Relaxed structures: P63/mcm Y5Si3(10-10) on P4/nmm LaCuOSe(100)

2 cells of Y5Si3(10-10) on 3 of LaCuOSe(100), with [1-210] along [001]; the film is strained by +3.7% and −4.9% in the plane and +0.2% along its normal. The learned potential PET-MAD placed the film on the substrate, for up to three pairs of terminations. DFT then relaxed up to 6 Å on each side of the interface, with the rest of the substrate held and the rest of the film rigid, and the same atoms of each slab alone.

The interface (27 Cu, 27 La, 27 O, 27 Se, 24 Si and 40 Y atoms), relaxed in r2SCAN+rVV10:
172
Lattice="0 8.7482 0 -12.1277 0 0 0 0 44.8" pbc="T T F"
Se -10.101 7.376 6.648
Se -6.059 7.376 6.648
Se -2.016 7.376 6.648
O -12.126 3.959 6.711
O -8.083 3.959 6.711
O -4.041 3.959 6.711
La -10.105 2.94 6.89
La -6.062 2.94 6.89
La -2.02 2.94 6.89
Cu -12.121 8.452 7.24
Cu -8.078 8.452 7.24
Cu -4.035 8.452 7.24
La -8.084 5.516 8.578
La -4.042 5.516 8.578
La 0.001 5.516 8.578
O -10.106 4.322 8.677
O -6.063 4.322 8.677
O -2.021 4.322 8.677
Cu -10.1 8.581 8.835
Cu -6.057 8.581 8.835
Cu -2.015 8.581 8.835
Se -12.123 1.455 8.884
Se -8.08 1.455 8.884
Se -4.037 1.455 8.884
O -8.084 4.395 10.726
O -4.042 4.395 10.726
O 0.001 4.395 10.726
La -10.106 3.161 10.806
La -6.063 3.161 10.806
La -2.021 3.161 10.806
Se -10.103 7.193 10.809
Se -6.061 7.193 10.809
Se -2.018 7.193 10.809
Cu -12.123 8.653 10.828
Cu -8.08 8.653 10.828
Cu -4.038 8.653 10.828
Cu -10.106 0 12.79
Cu -6.064 0 12.79
Cu -2.021 0 12.79
Se -8.085 1.47 12.79
Se -4.043 1.47 12.79
Se 0 1.47 12.79
O -10.106 4.374 12.79
O -6.064 4.374 12.79
O -2.021 4.374 12.79
La -8.085 5.61 12.79
La -4.043 5.61 12.79
La 0 5.61 12.79
Cu -8.085 0 14.811
Cu -4.043 0 14.811
Cu 0 0 14.811
La -10.106 3.139 14.811
La -6.064 3.139 14.811
La -2.021 3.139 14.811
O -8.085 4.374 14.811
O -4.043 4.374 14.811
O 0 4.374 14.811
Se -10.106 7.278 14.811
Se -6.064 7.278 14.811
Se -2.021 7.278 14.811
Cu -10.106 0 16.832
Cu -6.064 0 16.832
Cu -2.021 0 16.832
Se -8.085 1.47 16.832
Se -4.043 1.47 16.832
Se 0 1.47 16.832
O -10.106 4.374 16.832
O -6.064 4.374 16.832
O -2.021 4.374 16.832
La -8.085 5.61 16.832
La -4.043 5.61 16.832
La 0 5.61 16.832
La -6.062 3.141 18.848
La -2.023 3.145 18.834
O -4.042 4.394 18.842
Se -10.11 7.228 18.809
Se -6.075 7.258 18.833
Se -2.028 7.258 18.821
Cu -12.101 8.71 18.81
Cu -8.13 8.719 18.811
Cu -4.047 8.706 18.796
La -10.121 3.205 18.924
O -8.059 4.402 18.912
O -0.04 4.425 18.919
Se -12.102 1.426 20.813
La -4.038 5.73 20.798
Cu -10.138 8.717 20.819
Cu -6.124 8.678 20.847
Cu -2.01 8.719 20.801
Se -8.152 1.385 20.858
Se -4.091 1.386 20.852
O -5.958 4.314 20.961
O -2.158 4.322 20.976
O -10.1 4.425 20.959
La -8.005 5.638 20.96
La -0.097 5.691 20.981
La -1.862 2.723 22.615
La -6.264 2.722 22.67
Se -10.085 7.183 22.681
Se -5.917 7.12 22.813
Se -2.196 7.359 22.836
O -0.187 4.467 23.017
La -10.106 3.571 23.091
O -7.89 4.347 23.115
Cu -9.115 0.64 23.431
Cu -4.109 0.644 23.426
Cu -6.854 8.694 24.333
O -0.936 2.616 24.753
Y -0.842 4.964 25.102
Y -7.127 5.156 25.089
Y -3.977 7.164 25.12
Y -10.034 7.334 25.396
Y -2.406 1.584 26.036
Y -8.398 1.684 26.028
Y -11.493 1.807 26.02
Y -5.416 1.847 25.985
Si -3.916 4.424 26.052
Si -9.984 4.472 26.223
Si -0.793 7.779 26.366
Si -6.924 7.781 26.471
Si -4.029 0.008 27.93
Si -6.982 3.487 27.933
Si -10.012 0.067 27.984
Si -0.946 3.441 28.003
Y -2.404 6.183 28.226
Y -5.451 6.029 28.294
Y -11.534 6.013 28.374
Y -8.476 6.144 28.37
Y -6.948 0.683 29.027
Y -0.871 0.668 29.025
Y -9.977 2.823 29.021
Y -3.91 2.824 28.991
Y -6.966 3.887 30.802
Y -0.902 3.887 30.802
Si -9.997 5.12 30.801
Si -3.933 5.12 30.801
Si -6.967 7.108 30.801
Si -0.903 7.108 30.801
Y -9.997 8.341 30.801
Y -3.933 8.341 30.801
Y -6.965 0.67 32.601
Y -0.901 0.67 32.601
Y -9.998 2.809 32.601
Y -3.934 2.809 32.601
Y -11.514 6.116 33.23
Y -8.482 6.112 33.231
Y -5.45 6.116 33.23
Y -2.418 6.112 33.231
Si -9.997 0.03 33.626
Si -3.933 0.03 33.626
Si -6.964 3.45 33.627
Si -0.9 3.45 33.627
Si -9.995 4.442 35.41
Si -3.931 4.442 35.41
Si -6.962 7.784 35.412
Si -0.898 7.784 35.412
Y -11.512 1.739 35.608
Y -8.482 1.738 35.607
Y -5.448 1.739 35.608
Y -2.418 1.738 35.607
Y -6.965 5.013 36.264
Y -0.901 5.013 36.264
Y -9.997 7.212 36.261
Y -3.933 7.212 36.261
Si -10.003 0.618 37.962
Si -3.94 0.618 37.962
Si -6.967 2.854 37.953
Si -0.903 2.854 37.953
Y -6.97 0.037 38.187
Y -0.906 0.037 38.187
Y -9.995 3.434 38.182
Y -3.931 3.434 38.182

The strained slab of P63/mcm Y5Si3(10-10) alone (24 Si and 40 Y atoms), relaxed in r2SCAN+rVV10:
64
Lattice="0 8.7482 0 -12.1277 0 0 0 0 25.92" pbc="T T F"
Y -7.024 4.985 6.586
Y -0.961 4.985 6.586
Y -10.057 7.319 6.586
Y -3.993 7.319 6.586
Y -11.571 1.778 7.083
Y -8.539 1.779 7.085
Y -5.507 1.778 7.083
Y -2.475 1.779 7.085
Si -10.055 4.517 7.287
Si -3.991 4.517 7.287
Si -7.022 7.786 7.287
Si -0.958 7.786 7.287
Si -10.056 0.091 9.107
Si -3.992 0.091 9.107
Si -7.023 3.465 9.107
Si -0.959 3.465 9.107
Y -11.572 6.152 9.494
Y -8.54 6.153 9.492
Y -5.508 6.152 9.494
Y -2.476 6.153 9.492
Y -7.023 0.708 10.115
Y -0.96 0.708 10.115
Y -10.056 2.849 10.115
Y -3.992 2.849 10.115
Y -7.024 3.926 11.933
Y -0.96 3.926 11.933
Si -10.055 5.158 11.932
Si -3.991 5.158 11.932
Si -7.025 7.146 11.932
Si -0.961 7.146 11.932
Y -10.055 8.38 11.932
Y -3.991 8.38 11.932
Y -7.024 0.708 13.732
Y -0.96 0.708 13.732
Y -10.056 2.847 13.732
Y -3.992 2.847 13.732
Y -11.572 6.155 14.361
Y -8.54 6.151 14.362
Y -5.508 6.155 14.361
Y -2.476 6.151 14.362
Si -10.055 0.069 14.757
Si -3.991 0.069 14.757
Si -7.022 3.488 14.758
Si -0.958 3.488 14.758
Si -10.053 4.481 16.541
Si -3.99 4.481 16.541
Si -7.02 7.822 16.543
Si -0.956 7.822 16.543
Y -11.57 1.777 16.739
Y -8.54 1.776 16.738
Y -5.506 1.777 16.739
Y -2.477 1.776 16.738
Y -7.023 5.051 17.395
Y -0.959 5.051 17.395
Y -10.055 7.25 17.392
Y -3.991 7.25 17.392
Si -10.062 0.656 19.093
Si -3.998 0.656 19.093
Si -7.025 2.892 19.084
Si -0.961 2.892 19.084
Y -7.028 0.076 19.318
Y -0.964 0.076 19.318
Y -10.053 3.472 19.312
Y -3.989 3.472 19.312

The interface (27 Cu, 27 La, 27 O, 27 Se, 24 Si and 40 Y atoms), relaxed in r2SCAN+rVV10:
172
Lattice="0 8.7482 0 -12.1277 0 0 0 0 44.8" pbc="T T F"
Se -10.101 7.376 6.804
Se -6.059 7.376 6.804
Se -2.016 7.376 6.804
O -12.126 3.959 6.867
O -8.083 3.959 6.867
O -4.041 3.959 6.867
La -10.105 2.94 7.046
La -6.062 2.94 7.046
La -2.02 2.94 7.046
Cu -12.121 8.452 7.396
Cu -8.078 8.452 7.396
Cu -4.035 8.452 7.396
La -8.084 5.516 8.733
La -4.042 5.516 8.733
La 0.001 5.516 8.733
O -10.106 4.322 8.833
O -6.063 4.322 8.833
O -2.021 4.322 8.833
Se -12.123 1.455 9.04
Se -8.08 1.455 9.04
Se -4.037 1.455 9.04
Cu -10.1 8.581 8.991
Cu -6.057 8.581 8.991
Cu -2.015 8.581 8.991
O -8.084 4.395 10.882
O -4.042 4.395 10.882
O 0.001 4.395 10.882
La -10.106 3.161 10.962
La -6.063 3.161 10.962
La -2.021 3.161 10.962
Se -10.103 7.193 10.965
Se -6.061 7.193 10.965
Se -2.018 7.193 10.965
Cu -12.123 8.653 10.984
Cu -8.08 8.653 10.984
Cu -4.038 8.653 10.984
Cu -10.106 0 12.946
Cu -6.064 0 12.946
Cu -2.021 0 12.946
Se -8.085 1.47 12.946
Se -4.043 1.47 12.946
Se 0 1.47 12.946
O -10.106 4.374 12.946
O -6.064 4.374 12.946
O -2.021 4.374 12.946
La -8.085 5.61 12.946
La -4.043 5.61 12.946
La 0 5.61 12.946
Cu -8.085 0 14.967
Cu -4.043 0 14.967
Cu 0 0 14.967
La -10.106 3.139 14.967
La -6.064 3.139 14.967
La -2.021 3.139 14.967
O -8.085 4.374 14.967
O -4.043 4.374 14.967
O 0 4.374 14.967
Se -10.106 7.278 14.967
Se -6.064 7.278 14.967
Se -2.021 7.278 14.967
Cu -10.106 0 16.988
Cu -6.064 0 16.988
Cu -2.021 0 16.988
Se -8.085 1.47 16.988
Se -4.043 1.47 16.988
Se 0 1.47 16.988
O -10.106 4.374 16.988
O -6.064 4.374 16.988
O -2.021 4.374 16.988
La -8.085 5.61 16.988
La -4.043 5.61 16.988
La 0 5.61 16.988
Cu 0.001 8.633 18.886
La -10.103 3.14 18.979
La -2.025 3.14 18.979
La -6.064 3.18 19.03
O 0 4.381 19.003
Se -10.086 7.216 18.959
Se -6.064 7.217 19.023
Se -2.041 7.216 18.959
Cu -8.058 8.693 18.97
Cu -4.069 8.693 18.969
O -8.069 4.397 19.079
O -4.059 4.397 19.079
Cu -6.064 0.025 20.913
Se -0.001 1.337 20.908
Cu -10.035 8.731 20.882
Cu -2.094 8.73 20.885
Se -8.076 1.473 20.963
Se -4.052 1.473 20.963
O -10.155 4.316 21.032
O -1.973 4.316 21.032
La 0 5.619 21.036
O -6.064 4.311 21.24
La -8.13 5.494 21.251
La -3.998 5.494 21.25
La -10.181 2.81 22.833
La -1.948 2.811 22.833
Se -10.113 7.266 22.823
Se -2.015 7.265 22.825
Se -6.064 7.516 23.013
La -6.063 2.966 23.07
Cu -8.254 0.21 23.169
Cu -3.873 0.211 23.168
O 0 4.325 23.227
O -8.352 4.106 23.298
O -3.777 4.105 23.297
Cu -0.001 0.305 23.4
Si 0 4.786 24.9
Si -8.734 1.306 25.209
Si -3.393 1.306 25.209
Si -6.063 4.832 25.445
Y -10.577 7.653 25.511
Y -1.55 7.653 25.512
Y -7.519 7.462 25.614
Y -4.607 7.461 25.614
Y -8.839 4.22 25.662
Y -3.288 4.219 25.664
Y 0 1.972 26.081
Y -6.063 2.085 26.455
Y 0.001 5.172 27.719
Si -9.135 6.437 27.886
Si -2.992 6.437 27.886
Si 0 8.439 27.917
Y -9.079 0.948 27.97
Y -3.047 0.948 27.97
Si -6.064 8.437 28.015
Y -6.063 5.293 28.06
Y 0.001 1.992 29.727
Y -9.111 4.113 29.67
Y -3.016 4.112 29.67
Y -6.063 1.964 29.851
Y -10.612 7.419 30.361
Y -7.58 7.415 30.362
Y -4.548 7.419 30.361
Y -1.516 7.415 30.362
Si -9.094 1.345 30.787
Si -3.03 1.345 30.787
Si -12.126 4.741 30.788
Si -6.062 4.741 30.788
Si -6.064 0.365 32.397
Si 0 0.365 32.397
Si -9.094 5.719 32.398
Si -3.03 5.719 32.398
Y -10.611 3.043 32.826
Y -7.581 3.041 32.823
Y -4.547 3.043 32.826
Y -1.517 3.041 32.823
Y -6.065 6.348 33.442
Y -0.001 6.348 33.442
Y -9.096 8.483 33.444
Y -3.032 8.483 33.444
Y -6.066 0.8 35.223
Y -0.002 0.8 35.223
Y -9.096 5.282 35.222
Y -3.032 5.282 35.222
Si -9.097 1.988 35.257
Si -3.033 1.988 35.257
Si -6.067 4.093 35.255
Si -0.003 4.093 35.255
Y -6.07 6.383 37.23
Y -0.006 6.383 37.23
Y -9.101 8.444 37.231
Y -3.037 8.444 37.231
Y -10.613 3.044 37.597
Y -7.58 3.042 37.605
Y -4.549 3.044 37.597
Y -1.516 3.042 37.605
Si -12.125 0.519 38.009
Si -6.061 0.519 38.009
Si -9.095 5.562 38.012
Si -3.031 5.562 38.012

The strained slab of P63/mcm Y5Si3(10-10) alone (24 Si and 40 Y atoms), relaxed in r2SCAN+rVV10:
64
Lattice="0 8.7482 0 -12.1277 0 0 0 0 25.92" pbc="T T F"
Si -9.092 1.117 6.519
Si -3.029 1.117 6.519
Si -12.123 4.902 6.52
Si -6.059 4.902 6.52
Y -10.608 7.384 7.023
Y -7.576 7.383 7.018
Y -4.544 7.384 7.023
Y -1.512 7.383 7.018
Y -12.124 1.986 7.314
Y -6.06 1.986 7.314
Y -9.093 4.034 7.315
Y -3.029 4.034 7.315
Y -9.091 0.924 9.317
Y -3.028 0.924 9.317
Y -12.124 5.095 9.317
Y -6.06 5.095 9.317
Si -9.091 6.352 9.321
Si -3.027 6.352 9.321
Si -12.126 8.415 9.321
Si -6.062 8.415 9.321
Y -12.123 1.938 11.101
Y -6.06 1.938 11.101
Y -9.092 4.081 11.101
Y -3.028 4.081 11.101
Y -10.608 7.386 11.729
Y -7.576 7.382 11.729
Y -4.544 7.386 11.729
Y -1.512 7.382 11.729
Si -9.091 1.312 12.154
Si -3.027 1.312 12.154
Si -12.122 4.707 12.155
Si -6.059 4.707 12.155
Si -12.124 0.332 13.765
Si -6.06 0.332 13.765
Si -9.091 5.686 13.765
Si -3.027 5.686 13.765
Y -10.607 3.01 14.194
Y -7.577 3.008 14.19
Y -4.543 3.01 14.194
Y -1.514 3.008 14.19
Y -12.125 6.315 14.81
Y -6.061 6.315 14.81
Y -9.092 8.45 14.811
Y -3.029 8.45 14.811
Y -6.063 0.767 16.591
Y 0.001 0.767 16.591
Si -9.093 1.955 16.624
Si -3.029 1.955 16.624
Si -6.064 4.06 16.623
Si 0 4.06 16.623
Y -9.092 5.248 16.59
Y -3.029 5.248 16.59
Y -6.066 6.35 18.598
Y -0.003 6.35 18.598
Y -9.098 8.411 18.598
Y -3.034 8.411 18.598
Y -10.61 3.011 18.965
Y -7.577 3.008 18.972
Y -4.546 3.011 18.965
Y -1.513 3.008 18.972
Si -12.121 0.485 19.377
Si -6.057 0.485 19.377
Si -9.091 5.529 19.38
Si -3.027 5.529 19.38

The interface (27 Cu, 27 La, 27 O, 27 Se, 24 Si and 40 Y atoms), relaxed in r2SCAN+rVV10:
172
Lattice="0 8.7482 0 -12.1277 0 0 0 0 44.8" pbc="T T F"
Se -10.101 7.376 6.813
Se -6.059 7.376 6.813
Se -2.016 7.376 6.813
O -12.126 3.959 6.876
O -8.083 3.959 6.876
O -4.041 3.959 6.876
La -10.105 2.94 7.055
La -6.062 2.94 7.055
La -2.02 2.94 7.055
Cu -12.121 8.452 7.405
Cu -8.078 8.452 7.405
Cu -4.035 8.452 7.405
La -8.084 5.516 8.742
La -4.042 5.516 8.742
La 0.001 5.516 8.742
O -10.106 4.322 8.842
O -6.063 4.322 8.842
O -2.021 4.322 8.842
Se -12.123 1.455 9.049
Se -8.08 1.455 9.049
Se -4.037 1.455 9.049
Cu -10.1 8.581 8.999
Cu -6.057 8.581 8.999
Cu -2.015 8.581 8.999
O -8.084 4.395 10.891
O -4.042 4.395 10.891
O 0.001 4.395 10.891
La -10.106 3.161 10.971
La -6.063 3.161 10.971
La -2.021 3.161 10.971
Se -10.103 7.193 10.974
Se -6.061 7.193 10.974
Se -2.018 7.193 10.974
Cu -12.123 8.653 10.993
Cu -8.08 8.653 10.993
Cu -4.038 8.653 10.993
Cu -10.106 0 12.955
Cu -6.064 0 12.955
Cu -2.021 0 12.955
Se -8.085 1.47 12.955
Se -4.043 1.47 12.955
Se 0 1.47 12.955
O -10.106 4.374 12.955
O -6.064 4.374 12.955
O -2.021 4.374 12.955
La -8.085 5.61 12.955
La -4.043 5.61 12.955
La 0 5.61 12.955
Cu -8.085 0 14.976
Cu -4.043 0 14.976
Cu 0 0 14.976
La -10.106 3.139 14.976
La -6.064 3.139 14.976
La -2.021 3.139 14.976
O -8.085 4.374 14.976
O -4.043 4.374 14.976
O 0 4.374 14.976
Se -10.106 7.278 14.976
Se -6.064 7.278 14.976
Se -2.021 7.278 14.976
Cu -10.106 0 16.997
Cu -6.064 0 16.997
Cu -2.021 0 16.997
Se -8.085 1.47 16.997
Se -4.043 1.47 16.997
Se 0 1.47 16.997
O -10.106 4.374 16.997
O -6.064 4.374 16.997
O -2.021 4.374 16.997
La -8.085 5.61 16.997
La -4.043 5.61 16.997
La 0 5.61 16.997
Cu -8.085 8.607 18.835
La -10.147 3.137 18.981
La -6.024 3.137 18.981
La -2.021 3.166 19.015
O -8.085 4.337 19.008
Se -2.021 7.229 19.03
Cu -4.005 8.7 18.981
Cu -0.037 8.699 18.979
O -4.006 4.413 19.055
O -0.037 4.413 19.055
Se -10.133 7.253 19.054
Se -6.037 7.254 19.055
Se -8.085 1.362 20.809
Se -12.114 1.425 20.979
Se -4.055 1.426 20.98
O -10.171 4.354 21.003
O -5.999 4.353 21.005
Cu -2.021 8.713 20.991
La -8.085 5.531 21.056
O -2.021 4.4 21.16
La -12.104 5.589 21.173
La -4.066 5.588 21.173
Cu -10.337 8.523 21.208
Cu -5.827 8.521 21.21
Cu -8.082 8.45 22.417
O -8.085 4.034 22.709
La -9.997 2.852 22.81
La -6.176 2.851 22.814
La -2.022 2.96 22.922
O -12.027 4.201 23.192
O -4.144 4.202 23.191
Se -2.018 7.707 23.217
Se -9.966 7.225 23.315
Se -6.199 7.229 23.321
Cu -4.411 8.699 23.944
Cu -11.746 8.688 23.961
Y -8.098 0.352 25.296
Y -11.539 4.546 25.278
Y -4.63 4.552 25.275
Si -8.1 3.299 25.491
Y -2.02 0.527 25.558
Si -11.258 1.529 25.575
Si -4.908 1.532 25.567
Si -2.024 3.476 25.905
Y -8.089 5.623 27.247
Y -11.126 8.021 27.318
Y -5.051 8.023 27.312
Y -2.023 5.737 27.474
Y -9.625 2.497 27.789
Y -6.55 2.5 27.767
Y -3.558 2.475 28.1
Y -0.491 2.476 28.098
Si -8.087 8.44 28.081
Si -11.11 5.227 28.159
Si -5.067 5.229 28.156
Si -2.024 8.523 28.316
Si -11.055 0.763 29.947
Si -5.124 0.763 29.944
Si -8.085 4.151 29.891
Si -2.024 4.184 30.014
Y -9.606 6.844 30.36
Y -6.571 6.846 30.363
Y -3.542 6.844 30.36
Y -0.508 6.846 30.363
Y -8.088 1.401 30.991
Y -2.024 1.401 30.991
Y -11.12 3.54 30.991
Y -5.056 3.54 30.991
Y -11.119 0.325 32.79
Y -5.055 0.325 32.79
Y -8.088 4.619 32.791
Y -2.024 4.619 32.791
Si -11.119 5.851 32.79
Si -5.055 5.851 32.79
Si -8.089 7.839 32.79
Si -2.025 7.839 32.79
Y -8.089 1.388 34.587
Y -2.025 1.388 34.587
Y -11.12 3.555 34.587
Y -5.056 3.555 34.587
Y -9.602 6.845 35.211
Y -6.571 6.848 35.206
Y -3.538 6.845 35.211
Y -0.507 6.848 35.206
Si -11.118 0.799 35.629
Si -5.055 0.799 35.629
Si -8.084 4.145 35.628
Si -2.02 4.145 35.628
Si -11.12 5.183 37.381
Si -5.056 5.183 37.381
Si -8.084 8.498 37.386
Si -2.02 8.498 37.386
Y -9.601 2.475 37.613
Y -6.569 2.464 37.615
Y -3.537 2.475 37.613
Y -0.505 2.464 37.615
Y -8.088 5.691 38.122
Y -2.024 5.691 38.122
Y -11.12 7.995 38.118
Y -5.056 7.995 38.118

The strained slab of P63/mcm Y5Si3(10-10) alone (24 Si and 40 Y atoms), relaxed in r2SCAN+rVV10:
64
Lattice="0 8.7482 0 -12.1277 0 0 0 0 25.92" pbc="T T F"
Y -8.09 0.886 6.54
Y -2.026 0.886 6.54
Y -11.12 4.252 6.54
Y -5.056 4.252 6.54
Si -11.12 1.461 6.822
Si -5.056 1.46 6.822
Si -8.089 3.679 6.823
Si -2.025 3.679 6.823
Y -8.089 5.827 8.554
Y -2.025 5.827 8.554
Y -11.121 8.061 8.553
Y -5.057 8.061 8.554
Y -9.604 2.569 9.176
Y -6.573 2.571 9.175
Y -3.541 2.57 9.176
Y -0.509 2.571 9.175
Si -11.12 5.277 9.333
Si -5.057 5.277 9.333
Si -8.089 8.612 9.333
Si -2.025 8.612 9.334
Si -11.122 0.863 11.159
Si -5.058 0.863 11.159
Si -8.089 4.278 11.16
Si -2.025 4.278 11.16
Y -9.607 6.944 11.556
Y -6.572 6.945 11.559
Y -3.543 6.944 11.556
Y -0.508 6.945 11.559
Y -8.089 1.501 12.187
Y -2.025 1.501 12.187
Y -11.121 3.639 12.187
Y -5.057 3.639 12.187
Y -11.12 0.425 13.986
Y -5.056 0.425 13.986
Y -8.089 4.719 13.987
Y -2.025 4.719 13.987
Si -11.12 5.951 13.986
Si -5.056 5.951 13.986
Si -8.09 7.939 13.986
Si -2.026 7.939 13.986
Y -8.089 1.488 15.783
Y -2.026 1.488 15.783
Y -11.121 3.655 15.783
Y -5.057 3.655 15.783
Y -9.603 6.945 16.407
Y -6.572 6.948 16.402
Y -3.539 6.945 16.407
Y -0.508 6.948 16.402
Si -11.119 0.899 16.826
Si -5.056 0.899 16.826
Si -8.085 4.245 16.824
Si -2.021 4.245 16.824
Si -11.12 5.282 18.577
Si -5.057 5.282 18.577
Si -8.085 8.598 18.582
Si -2.021 8.598 18.582
Y -9.602 2.575 18.809
Y -6.569 2.564 18.811
Y -3.538 2.575 18.809
Y -0.506 2.564 18.811
Y -8.088 5.791 19.318
Y -2.025 5.791 19.318
Y -11.121 8.095 19.314
Y -5.057 8.095 19.314
